Relaxed structures from a DFT study of the reaction Si-C + HF → Si-F + H-C of one molecule with one Si-C bond in hydrogenated amorphous silicon carbide (SiC:H) with 42% H (modelled as Si40C44H60)

They can include metastable forms, forms that only their symmetry keeps from distorting, and reference structures, such as a clean host or a free molecule. Many lattices were held, and may come from another functional. Learned potentials proposed many of the starting structures, and made any amorphous part.

A cell of the film with the gas or its products, at a minimum along the reaction's path (44 C, 1 F, 61 H and 40 Si atoms), relaxed in r2SCAN+rVV10:
146
Lattice="11.4474 0.0899 0.2457 0.0923 10.924 -0.1013 0.2457 -0.1011 11.2469" pbc="T T T"
C 1.898 2.484 0.185
Si 3.032 0.965 0.254
C 3.396 5.414 0.43
H 6.235 9.416 0.36
H 2.798 9.473 0.363
C 2.137 10.351 0.412
H 5.361 0.543 0.945
Si 5.144 5.875 0.94
C 10.56 2.051 1.049
H 7.307 2.741 1.032
C 9.445 5.041 1.002
C 8.574 8.089 0.953
Si 10.393 8.729 0.952
H 10.457 5.404 1.217
H 4.87 7.298 1.209
H 11.183 7.517 1.324
H 2.895 5.428 1.407
Si 9.515 0.559 1.528
C 4.477 0.939 1.462
Si 0.72 2.478 1.71
H 0.538 6.656 1.727
H 5.349 3.676 1.765
H 4.742 1.908 1.889
H 8.977 4.846 1.981
Si 1.209 10.348 2.021
H 7.071 10.004 2.15
F 1.042 5.99 2.198
C 10.778 10.113 2.155
H 4.272 0.255 2.293
C 5.571 4.616 2.295
H 2.21 8.099 2.334
H 7.22 1.075 2.378
H 0.641 3.778 2.402
H 6.657 4.596 2.458
H 5.428 8.141 2.603
Si 7.693 8.763 2.645
C 8.221 1.145 2.815
H 6.427 6.724 2.777
C 1.297 1.126 2.873
H 8.447 2.213 2.92
C 2.164 9.013 2.939
H 3.194 9.391 3.005
H 2.353 1.328 3.104
C 6.244 7.717 3.19
H 10.751 7.906 3.545
H 8.594 6.2 3.618
H 3.325 5.109 3.692
H 0.775 1.192 3.831
H 4.407 2.02 3.929
Si 4.682 4.54 3.943
H 1.869 8.727 3.947
Si 10.453 9.323 3.853
H 7.855 3.553 4.036
H 10.582 4.41 4.12
H 0.826 6.849 4.154
C 8.644 9.394 4.183
Si 8.244 0.43 4.566
H 10.523 1.511 4.577
H 5.029 9.915 4.602
C 4.546 2.796 4.689
C 8.71 6.284 4.708
Si 5.523 7.383 4.894
H 4.112 7.864 4.967
C 7.674 3.527 5.116
C 0.383 6.542 5.097
Si 10.415 5.463 5.17
C 5.548 5.575 5.245
H 0.904 9.97 5.172
C 9.794 1.377 5.382
H 1.955 2.159 5.394
Si 8.39 7.978 5.462
C 11.324 9.689 5.536
Si 6.131 2.532 5.638
Si 7.37 5.289 5.573
H 1.128 5.957 5.64
H 2.65 5.156 5.705
C 6.705 0.736 5.758
Si 5.813 10.011 5.871
Si 3.169 2.736 6.028
Si 9.174 3.025 6.117
C 6.625 8.237 6.132
H 8.157 9.97 6.268
C 3.025 4.524 6.512
Si 11.313 8.035 6.473
Si 10.269 0.039 6.627
C 10.217 4.566 6.82
Si 4.778 4.999 6.884
C 9.533 7.753 6.98
C 8.7 10.408 7.091
H 0.814 2.769 7.303
C 5.72 3.385 7.318
H 4.259 8.902 7.317
H 2.407 4.669 7.397
C 4.776 9.863 7.402
Si 7.503 0.921 7.467
C 7.578 5.682 7.456
H 1.641 6.925 7.524
H 4.014 10.619 7.54
C 3.383 1.88 7.74
C 8.438 2.529 7.681
H 2.864 0.924 7.816
Si 9.331 6.053 7.786
Si 6.537 7.271 7.832
C 0.922 7.718 7.759
H 3.973 7.047 8.011
H 1.521 8.614 7.969
Si 11.418 3.925 8.135
Si 7.27 3.954 8.138
C 4.872 6.427 8.129
H 0.365 0.646 8.25
Si 8.833 8.987 8.201
H 2.733 2.555 8.325
H 0.811 4.971 8.32
C 10.777 0.413 8.385
Si 5.06 2.191 8.616
Si 9.651 1.85 8.893
Si 5.846 9.956 8.944
C 6.42 0.799 9.001
H 2.042 10.129 8.958
H 4.823 6.025 9.149
C 7.227 8.607 9.111
H 2.655 4.215 9.455
C 9.887 6.331 9.637
Si 11.538 7.405 9.648
Si 10.152 10.099 9.637
C 10.809 3.044 9.758
H 10.38 5.373 9.879
H 3.817 0.724 10.127
H 4.95 9.68 10.095
Si 7.924 1.166 10.249
H 6.596 6.37 10.192
H 1.046 6.478 10.192
Si 1.261 10.28 10.216
C 5.01 3.09 10.279
Si 6.757 3.947 10.362
Si 0.531 1.743 10.527
C 11.373 9.051 10.538
Si 3.292 3.765 10.721
H 5.208 2.281 10.992
C 6.897 5.712 11.021
Si 7.809 9.085 10.991
C 8.904 10.675 11.024
H 3.195 6.158 11.134
C 7.923 2.76 11.251
Si 8.742 6.275 11.313
Si 9.776 3.274 11.402

A cell of the film with the gas or its products, at a minimum along the reaction's path (44 C, 1 F, 61 H and 40 Si atoms), relaxed in r2SCAN+rVV10:
146
Lattice="11.4474 0.0899 0.2457 0.0923 10.924 -0.1013 0.2457 -0.1011 11.2469" pbc="T T T"
C 1.927 2.542 0.099
H 6.254 9.869 0.177
Si 3.086 1.056 0.267
C 3.395 5.376 0.459
H 2.885 9.615 0.508
C 2.19 10.467 0.49
Si 5.173 5.767 0.924
H 5.4 0.698 1.036
C 10.61 2.021 0.996
H 7.347 2.631 1.031
C 9.365 4.966 0.976
H 6.768 7.594 0.984
C 7.831 7.886 0.976
Si 11.393 8.755 1.081
H 10.351 5.359 1.241
H 4.99 7.21 1.186
H 1.242 8.057 1.213
F 10.424 7.481 1.277
H 2.883 5.326 1.432
Si 9.639 0.473 1.526
C 4.487 1.065 1.52
Si 0.728 2.643 1.586
H 5.528 3.607 1.8
H 8.865 4.724 1.929
H 4.704 2.037 1.96
H 0.585 4.041 2.074
C 10.989 10.158 2.237
Si 1.361 10.622 2.166
H 4.269 0.368 2.337
H 7.339 0.997 2.343
C 5.641 4.572 2.317
H 6.88 9.994 2.289
H 6.721 4.65 2.505
H 5.271 8.102 2.735
Si 7.541 8.738 2.71
H 3.31 9.226 2.718
C 8.329 1.061 2.806
C 1.358 1.466 2.869
H 8.56 2.128 2.912
H 6.303 6.713 2.89
H 2.399 1.725 3.102
C 6.101 7.694 3.316
C 2.414 9.515 3.279
H 10.849 7.871 3.528
H 8.604 6.137 3.605
H 1.936 8.587 3.601
H 3.366 5.025 3.692
H 0.814 1.56 3.813
Si 10.51 9.27 3.844
H 4.445 1.938 3.948
H 7.884 3.475 4.034
Si 4.729 4.467 3.958
H 10.6 4.322 4.107
H 0.834 6.786 4.094
C 8.679 9.317 4.152
H 2.754 10.043 4.177
Si 8.3 0.351 4.56
H 10.581 1.397 4.586
H 5.098 9.818 4.595
C 4.585 2.719 4.7
C 8.729 6.21 4.696
C 0.414 6.458 5.046
Si 5.484 7.314 5.008
C 7.709 3.45 5.116
Si 10.429 5.387 5.15
H 4.075 7.772 5.212
H 0.935 9.871 5.18
C 5.571 5.494 5.278
C 9.848 1.29 5.39
H 2.002 2.06 5.43
Si 8.422 7.902 5.457
C 11.352 9.604 5.542
Si 6.175 2.448 5.642
Si 7.399 5.217 5.58
H 1.174 5.871 5.566
H 2.71 5.086 5.709
C 6.761 0.653 5.755
Si 5.865 9.935 5.867
Si 3.212 2.66 6.045
Si 9.215 2.941 6.109
C 6.671 8.163 6.164
H 8.208 9.871 6.317
C 3.062 4.448 6.522
Si 11.347 7.948 6.455
Si 10.411 10.877 6.542
C 10.248 4.499 6.802
Si 4.817 4.911 6.911
C 9.568 7.676 6.971
C 8.758 10.329 7.127
H 0.856 2.719 7.301
C 5.762 3.293 7.321
H 4.269 8.867 7.293
H 2.425 4.598 7.392
C 4.806 9.818 7.373
Si 7.548 0.834 7.472
C 7.615 5.6 7.468
H 1.663 6.826 7.52
H 4.058 10.591 7.49
C 8.488 2.436 7.673
C 0.958 7.636 7.741
H 2.883 0.866 7.837
C 3.418 1.812 7.756
Si 9.364 5.987 7.789
H 4.017 6.995 7.947
Si 6.585 7.204 7.857
H 1.574 8.528 7.924
Si 7.321 3.855 8.132
Si 11.443 3.873 8.116
C 4.902 6.369 8.127
H 0.434 0.571 8.236
Si 8.905 8.902 8.235
H 2.782 2.502 8.339
H 0.826 4.923 8.312
C 10.845 0.323 8.399
Si 5.1 2.106 8.619
Si 9.704 1.756 8.885
Si 5.857 9.888 8.924
C 6.462 0.715 9.006
H 2.317 10.144 8.987
C 7.255 8.565 9.116
H 4.798 6.009 9.158
H 2.755 4.288 9.382
C 10.825 3 9.722
C 9.898 6.32 9.652
Si 11.588 7.362 9.653
Si 10.276 9.989 9.689
H 10.397 5.375 9.932
H 4.908 9.583 10.026
H 6.536 6.186 10.114
H 3.888 0.707 10.165
H 1.064 6.388 10.184
Si 1.441 10.326 10.175
Si 7.996 1.045 10.256
C 5.023 3.033 10.255
Si 6.775 3.806 10.332
Si 0.584 1.736 10.467
C 11.617 9.041 10.536
Si 3.33 3.781 10.653
C 6.861 5.544 10.944
H 5.19 2.245 10.997
Si 7.758 9.12 10.972
C 9.038 10.559 11.04
C 7.941 2.638 11.241
H 3.215 6.153 11.203
Si 8.651 6.204 11.294
Si 9.772 3.21 11.36

A cell of the film after the reaction (44 C, 1 F, 61 H and 40 Si atoms), relaxed in r2SCAN+rVV10:
146
Lattice="11.4474 0.0899 0.2457 0.0923 10.924 -0.1013 0.2457 -0.1011 11.2469" pbc="T T T"
C 1.908 2.578 0.105
Si 3.073 1.099 0.268
H 6.167 9.642 0.263
C 3.392 5.433 0.449
H 2.898 9.676 0.516
C 2.185 10.511 0.498
Si 5.169 5.847 0.926
Si 0.095 8.622 0.856
H 5.382 0.676 1.004
C 10.596 1.995 0.996
H 7.319 2.639 1.038
C 9.342 4.931 1.001
C 8.218 7.957 0.987
H 9.232 8.354 0.971
H 5.008 7.299 1.129
H 1.471 8.202 1.183
H 10.319 5.316 1.299
H 2.878 5.393 1.422
F 10.877 7.253 1.359
Si 9.626 0.44 1.53
C 4.49 1.072 1.506
Si 0.699 2.652 1.589
H 5.431 3.667 1.748
H 8.81 4.681 1.933
H 4.753 2.031 1.951
H 0.53 4.046 2.075
H 6.927 9.968 2.238
C 10.997 10.108 2.237
Si 1.354 10.638 2.18
H 4.263 0.378 2.323
C 5.599 4.603 2.302
H 7.346 0.989 2.353
H 6.683 4.622 2.477
H 5.283 8.089 2.704
Si 7.551 8.703 2.685
C 8.334 1.046 2.821
H 6.312 6.691 2.841
H 3.331 9.287 2.759
C 1.332 1.484 2.878
H 8.576 2.111 2.923
H 2.374 1.741 3.108
C 6.116 7.671 3.272
C 2.422 9.561 3.306
H 8.601 6.127 3.609
H 10.801 7.844 3.565
H 1.961 8.624 3.63
H 3.341 5.017 3.704
H 0.79 1.586 3.822
H 4.437 1.931 3.949
Si 10.496 9.252 3.857
H 7.879 3.46 4.039
Si 4.71 4.467 3.953
H 10.59 4.31 4.118
H 0.824 6.778 4.103
C 8.661 9.306 4.157
H 2.738 10.103 4.205
Si 8.29 0.336 4.573
H 10.574 1.378 4.614
H 5.099 9.816 4.582
C 4.577 2.714 4.698
C 8.721 6.202 4.7
Si 5.491 7.304 4.976
C 7.701 3.441 5.121
C 0.404 6.45 5.055
H 4.081 7.77 5.146
Si 10.419 5.378 5.158
H 0.913 9.871 5.194
C 5.563 5.488 5.269
C 9.833 1.275 5.412
H 1.996 2.046 5.434
Si 8.413 7.895 5.461
Si 6.165 2.444 5.646
Si 7.39 5.208 5.58
H 1.162 5.865 5.579
C 11.333 9.596 5.555
H 2.695 5.078 5.705
C 6.749 0.647 5.763
Si 5.854 9.929 5.861
Si 3.204 2.654 6.046
Si 9.202 2.932 6.122
C 6.656 8.155 6.153
H 8.179 9.854 6.343
C 3.049 4.443 6.518
Si 11.334 7.941 6.463
Si 10.388 10.861 6.565
C 10.235 4.49 6.81
Si 4.804 4.909 6.905
C 9.555 7.667 6.982
C 8.733 10.315 7.15
H 0.833 2.699 7.306
C 5.751 3.294 7.325
H 4.253 8.86 7.288
H 2.415 4.593 7.39
C 4.79 9.81 7.366
Si 7.529 0.83 7.485
C 7.603 5.597 7.468
H 1.659 6.834 7.526
H 4.044 10.586 7.481
C 8.471 2.432 7.686
C 0.945 7.638 7.746
C 3.406 1.817 7.765
Si 9.354 5.978 7.799
Si 6.565 7.196 7.848
H 2.876 0.869 7.852
H 1.552 8.536 7.931
H 4 6.984 7.965
Si 7.306 3.859 8.141
Si 11.428 3.86 8.122
C 4.889 6.36 8.126
H 0.403 0.543 8.265
H 2.764 2.508 8.341
H 0.821 4.905 8.312
Si 8.888 8.884 8.254
C 10.814 0.299 8.429
Si 5.083 2.118 8.631
Si 9.681 1.745 8.902
Si 5.836 9.885 8.923
C 6.436 0.716 9.017
H 2.306 10.133 9.002
C 7.228 8.545 9.122
H 4.805 5.99 9.155
H 2.743 4.318 9.383
C 10.806 2.993 9.73
C 9.896 6.302 9.667
Si 11.584 7.351 9.658
Si 10.242 9.965 9.728
H 10.396 5.355 9.939
H 4.887 9.598 10.029
H 6.566 6.239 10.137
H 3.868 0.743 10.163
H 1.084 6.378 10.155
Si 1.428 10.338 10.185
Si 7.961 1.048 10.267
C 5.01 3.069 10.261
Si 6.766 3.843 10.348
Si 0.574 1.743 10.47
C 11.608 9.024 10.567
Si 3.317 3.824 10.659
H 5.178 2.29 11.013
C 6.867 5.592 10.972
Si 7.714 9.055 10.992
C 8.964 10.552 11.053
C 7.913 2.645 11.248
H 3.205 6.2 11.181
Si 8.657 6.185 11.322
Si 9.751 3.19 11.37

A cell of the film with the gas or its products, at a minimum along the reaction's path (44 C, 1 F, 61 H and 40 Si atoms), relaxed in r2SCAN+rVV10:
146
Lattice="11.4474 0.0899 0.2457 0.0923 10.924 -0.1013 0.2457 -0.1011 11.2469" pbc="T T T"
C 1.951 2.432 0.136
Si 3.085 0.913 0.234
H 2.806 9.433 0.375
H 6.277 9.381 0.36
C 2.164 10.325 0.421
C 3.384 5.368 0.476
H 5.405 0.518 0.947
H 7.353 2.719 1.038
C 9.488 5.042 0.95
Si 5.155 5.834 0.966
C 8.626 8.052 0.958
Si 10.477 8.643 0.998
C 10.576 2.051 1.081
H 10.498 5.434 1.135
H 4.862 7.252 1.243
H 11.295 7.474 1.421
Si 9.519 0.505 1.534
C 4.512 0.899 1.46
H 2.895 5.347 1.464
Si 0.832 2.471 1.663
H 5.345 3.625 1.774
H 4.766 1.863 1.903
H 9.043 4.866 1.936
Si 1.232 10.343 2.031
H 7.043 9.873 2.161
C 10.809 10.096 2.166
H 4.305 0.201 2.28
H 0.76 3.826 2.265
C 5.589 4.56 2.302
H 7.184 0.728 2.359
H 10.071 2.818 2.401
H 6.677 4.525 2.448
H 2.073 8.055 2.382
H 5.51 8.018 2.594
Si 7.741 8.681 2.653
C 8.147 1.016 2.786
H 8.146 2.103 2.837
H 6.514 6.609 2.816
C 1.342 1.138 2.866
C 2.175 8.994 2.945
H 3.235 9.274 2.892
H 2.397 1.312 3.122
F 9.729 3.268 3.218
C 6.318 7.61 3.202
H 8.692 6.14 3.628
H 10.808 7.898 3.562
H 3.366 5.072 3.715
H 0.791 1.238 3.805
Si 10.491 9.309 3.87
H 4.444 1.972 3.953
Si 4.723 4.494 3.963
H 1.95 8.786 3.988
H 7.867 3.5 4.067
H 10.971 4.54 4.165
H 0.872 6.894 4.167
C 8.679 9.352 4.188
Si 8.259 0.387 4.564
H 10.546 1.466 4.596
H 5.079 9.867 4.602
C 4.575 2.752 4.71
C 8.796 6.229 4.719
Si 5.575 7.33 4.9
H 4.166 7.822 4.952
C 7.686 3.483 5.142
C 0.476 6.596 5.137
Si 10.544 5.475 5.207
H 0.931 9.995 5.187
C 5.594 5.529 5.259
C 9.808 1.335 5.389
H 1.987 2.112 5.42
Si 8.447 7.933 5.463
Si 7.427 5.248 5.578
C 11.359 9.694 5.551
Si 6.159 2.493 5.663
H 2.688 5.106 5.71
H 1.25 6.027 5.654
C 6.733 0.696 5.773
Si 5.856 9.965 5.876
Si 3.203 2.694 6.049
Si 9.204 2.99 6.109
C 6.675 8.191 6.135
H 8.193 9.934 6.282
C 3.064 4.485 6.524
Si 11.372 8.057 6.502
Si 10.381 10.941 6.539
C 10.273 4.535 6.823
Si 4.82 4.959 6.896
C 9.587 7.729 6.982
C 8.73 10.373 7.109
H 0.861 2.73 7.32
C 5.753 3.348 7.342
H 4.298 8.859 7.328
H 2.444 4.641 7.406
C 4.819 9.819 7.407
Si 7.536 0.888 7.477
C 7.627 5.648 7.46
H 1.681 6.925 7.54
H 4.059 10.579 7.539
C 8.479 2.5 7.686
H 2.906 0.882 7.839
C 3.418 1.841 7.762
Si 9.381 6.027 7.78
Si 6.584 7.232 7.837
C 0.97 7.72 7.791
H 4.02 7.017 8.002
H 1.578 8.604 8.021
Si 7.311 3.923 8.145
Si 11.461 3.89 8.139
C 4.913 6.394 8.133
Si 8.874 8.949 8.211
H 0.399 0.61 8.255
H 2.764 2.514 8.344
H 0.852 4.933 8.34
C 10.809 0.378 8.399
Si 5.096 2.156 8.634
Si 9.682 1.812 8.897
C 6.453 0.765 9.014
Si 5.89 9.914 8.951
H 2.05 10.146 8.975
C 7.27 8.568 9.12
H 4.853 6.001 9.156
H 2.706 4.215 9.451
C 9.92 6.314 9.624
Si 11.574 7.381 9.662
Si 10.188 10.057 9.654
C 10.843 3.008 9.759
H 10.41 5.358 9.875
H 3.882 0.659 10.117
H 4.991 9.631 10.099
H 6.591 6.347 10.207
H 1.073 6.437 10.195
Si 1.274 10.246 10.239
Si 7.956 1.136 10.255
C 5.044 3.067 10.292
Si 6.786 3.928 10.367
Si 0.548 1.713 10.527
C 11.407 9.013 10.565
Si 3.328 3.738 10.713
H 5.236 2.271 11.021
C 6.906 5.692 11.032
Si 7.857 9.051 11.004
C 8.938 10.648 11.028
H 3.172 6.117 11.2
C 7.955 2.739 11.251
Si 8.768 6.263 11.292
Si 9.798 3.274 11.365

A cell of the film after the reaction (44 C, 1 F, 61 H and 40 Si atoms), relaxed in r2SCAN+rVV10:
146
Lattice="11.4474 0.0899 0.2457 0.0923 10.924 -0.1013 0.2457 -0.1011 11.2469" pbc="T T T"
C 2.077 2.502 0.073
Si 3.158 0.963 0.159
H 2.934 9.493 0.318
H 6.441 9.426 0.364
C 2.256 10.36 0.353
C 3.495 5.427 0.502
H 5.465 0.63 0.933
C 10.828 2.034 0.863
Si 10.62 8.62 0.939
C 9.666 5.02 0.951
Si 5.271 5.882 0.985
C 8.761 8.035 0.957
H 7.565 2.741 1.098
H 10.67 5.432 1.12
H 5.019 7.318 1.198
Si 9.889 0.526 1.32
C 4.53 0.946 1.408
H 11.46 7.462 1.351
H 3.013 5.384 1.492
Si 0.909 2.486 1.581
H 5.458 3.685 1.832
H 4.713 1.895 1.913
H 9.242 4.814 1.947
H 7.297 9.937 2.016
Si 1.36 10.356 1.984
C 10.947 10.081 2.084
H 4.308 0.201 2.178
H 0.803 3.822 2.231
H 7.072 0.746 2.271
H 2.253 8.089 2.324
C 5.659 4.63 2.363
F 9.084 1.254 2.519
H 6.743 4.618 2.55
H 5.489 8.227 2.65
Si 7.813 8.722 2.629
C 1.412 1.16 2.816
H 6.414 6.762 2.8
C 2.298 9.018 2.909
H 3.354 9.32 2.939
H 2.442 1.355 3.146
C 6.3 7.763 3.216
C 6.831 0.977 3.296
H 6.657 2.053 3.335
H 5.887 0.485 3.541
H 10.688 7.951 3.49
H 8.564 6.203 3.604
H 0.791 1.256 3.715
H 3.383 5.117 3.733
Si 10.476 9.385 3.801
H 2.006 8.784 3.931
H 4.428 2.048 4.026
H 10.574 4.42 4.029
Si 4.743 4.556 4.006
H 0.76 6.887 3.967
H 7.877 3.487 4.07
C 8.666 9.44 4.179
H 10.357 1.469 4.453
Si 8.008 0.417 4.654
C 8.718 6.296 4.689
C 4.586 2.828 4.776
H 4.955 9.967 4.813
C 0.406 6.549 4.941
Si 5.58 7.413 4.934
H 4.165 7.883 4.986
C 7.68 3.522 5.149
Si 10.427 5.462 5.096
H 0.943 10.013 5.116
C 9.684 1.353 5.308
C 5.592 5.605 5.299
H 1.211 5.974 5.407
H 2.026 2.175 5.464
Si 8.428 8.002 5.454
C 11.37 9.711 5.466
Si 7.409 5.292 5.592
Si 6.152 2.536 5.754
H 2.712 5.204 5.806
C 6.647 0.73 6.01
Si 3.227 2.774 6.108
Si 9.187 3.009 6.103
Si 5.786 10.018 6.054
C 6.671 8.261 6.187
H 8.144 9.968 6.341
Si 11.376 8.034 6.372
Si 10.277 0.037 6.554
C 3.095 4.56 6.6
C 10.274 4.559 6.743
C 9.612 7.748 6.934
Si 4.853 5.025 6.958
C 8.757 10.397 7.119
H 0.906 2.79 7.193
C 5.794 3.418 7.407
H 1.726 6.908 7.389
H 2.497 4.708 7.496
C 7.664 5.684 7.471
Si 7.574 0.908 7.588
C 1.01 7.701 7.637
H 4.325 8.841 7.572
C 4.826 9.81 7.616
C 8.517 2.526 7.702
Si 9.424 6.05 7.746
H 2.991 0.918 7.831
C 3.481 1.892 7.802
H 1.615 8.597 7.83
H 4.059 10.552 7.806
Si 6.635 7.272 7.878
Si 11.506 3.939 8.027
H 0.468 0.626 8.125
Si 7.374 3.964 8.181
H 0.875 5.001 8.21
C 4.978 6.432 8.216
H 4.071 7.046 8.152
Si 8.946 8.963 8.197
C 10.871 0.408 8.299
H 2.812 2.524 8.413
Si 5.168 2.195 8.694
Si 9.774 1.847 8.864
H 2.217 10.033 8.889
C 6.541 0.79 9.133
Si 5.98 9.937 9.088
H 4.974 6.001 9.226
C 7.37 8.585 9.156
H 2.88 4.31 9.446
C 10.011 6.318 9.589
Si 11.671 7.386 9.556
Si 10.31 10.072 9.583
C 10.96 3.06 9.652
H 10.513 5.36 9.813
H 3.959 0.687 10.044
H 1.206 6.447 10.051
Si 1.423 10.243 10.126
H 6.74 6.347 10.243
Si 8.085 1.166 10.294
C 5.166 3.112 10.343
H 5.14 9.65 10.277
Si 0.749 1.768 10.357
Si 6.918 3.934 10.416
C 11.53 9.014 10.483
Si 3.461 3.808 10.719
Si 8.011 9.054 11.01
C 9.099 10.665 11.011
H 5.324 2.321 11.085
C 7.039 5.692 11.075
H 3.276 6.181 11.239
C 8.113 2.757 11.29
Si 9.976 3.267 11.329
Si 8.903 6.244 11.307
